Relaxed crystal structures

Na7VO6 (P213), relaxed in r2SCAN:
{"group": "P2_13", "cell": {"a": 9.2}, "sites": [["V", "4a", 0.4847, 0.4847, 0.4847], ["O", "4a", 0.5921, 0.5921, 0.5921], ["O", "12b", 0.5942, 0.3681, 0.3874], ["O", "4a", 0.0275, 0.0275, 0.0275], ["O", "4a", 0.2435, 0.2435, 0.2435], ["Na", "4a", 0.8826, 0.8826, 0.8826], ["Na", "12b", 0.2113, 0.213, 0.0016], ["Na", "12b", 0.3166, 0.1675, 0.4619]]}

Na7VO6 (P213), relaxed in r2SCANh:
{"group": "P2_13", "cell": {"a": 9.176}, "sites": [["V", "4a", 0.4847, 0.4847, 0.4847], ["O", "4a", 0.5918, 0.5918, 0.5918], ["O", "12b", 0.5939, 0.3684, 0.3874], ["O", "4a", 0.0273, 0.0273, 0.0273], ["O", "4a", 0.2433, 0.2433, 0.2433], ["Na", "4a", 0.8825, 0.8825, 0.8825], ["Na", "12b", 0.2111, 0.2126, 0.0015], ["Na", "12b", 0.3168, 0.1672, 0.4615]]}

Na7NbO6 (P213), relaxed in r2SCAN:
{"group": "P2_13", "cell": {"a": 9.353}, "sites": [["Nb", "4a", 0.4843, 0.4843, 0.4843], ["O", "4a", 0.5983, 0.5983, 0.5983], ["O", "12b", 0.6017, 0.3649, 0.3781], ["O", "4a", 0.0262, 0.0262, 0.0262], ["O", "4a", 0.2426, 0.2426, 0.2426], ["Na", "4a", 0.88, 0.88, 0.88], ["Na", "12b", 0.2098, 0.2078, -0.0006], ["Na", "12b", 0.3179, 0.1644, 0.4609]]}

Na8TiO6 (I-4), relaxed in r2SCAN:
{"group": "I-4", "cell": {"a": 6.461, "c": 10.066}, "sites": [["Ti", "2b", 0, 0, 0.5], ["O", "2a", 0, 0, 0], ["O", "2d", 0, 0.5, 0.75], ["O", "8g", 0.235, -0.0262, 0.5991], ["Na", "8g", 0.1573, 0.2143, 0.1942], ["Na", "8g", 0.3185, 0.8926, 0.0649]]}

Na4SnO4 (P-421c), relaxed in r2SCAN:
{"group": "P-42_1c", "cell": {"a": 6.553, "c": 5.754}, "sites": [["Sn", "2a", 0, 0, 0], ["O", "8e", 0.2344, 0.0912, 0.188], ["Na", "8e", 0.0761, 0.3029, 0.4608]]}

Na2Zn2O3 (P41212), relaxed in r2SCAN:
{"group": "P4_12_12", "cell": {"a": 6.073, "c": 9.773}, "sites": [["Zn", "8b", 0.5666, 0.2984, 0.1251], ["Na", "8b", 0.157, 0.4368, 0.2231], ["O", "4a", 0.3189, 0.3189, 0], ["O", "8b", 0.7705, 0.5325, 0.1825]]}

Na7VO6 (Pna21), relaxed in r2SCAN:
{"group": "Pna2_1", "cell": {"a": 12.956, "b": 6.537, "c": 9.293}, "sites": [["Na", "4a", -0.0138, -0.0395, 0.985], ["Na", "4a", 0.0814, 0.7627, 0.1872], ["Na", "4a", 0.0588, 0.4676, 0.8818], ["Na", "4a", 0.1058, 0.868, 0.7252], ["Na", "4a", 0.1296, 0.4982, 0.5728], ["Na", "4a", 0.2038, 0.1073, 0.8856], ["Na", "4a", 0.2307, 0.1171, 0.5133], ["V", "4a", 0.1341, 0.2737, 0.2052], ["O", "4a", 0.0252, 0.2839, 0.0962], ["O", "4a", 0.1306, 0.0569, 0.3051], ["O", "4a", 0.1, 0.2104, 0.6933], ["O", "4a", 0.131, 0.4803, 0.3207], ["O", "4a", 0.1277, 0.7789, -0.0496], ["O", "4a", 0.2435, 0.2778, 0.0984]]}

Na7VO6 (P42/nnm), relaxed in r2SCAN:
{"group": "P4_2/nnm", "origin": 1, "cell": {"a": 5.431, "c": 14.793}, "sites": [["V", "2a", 0, 0, 0], ["Na", "2b", 0, 0, 0.5], ["Na", "4g", 0, 0, 0.1984], ["Na", "8h", 0, 0.5, 0.154], ["O", "8m", 0.1847, 0.1847, 0.0663], ["O", "4f", 0.75, 0.75, 0.75]]}
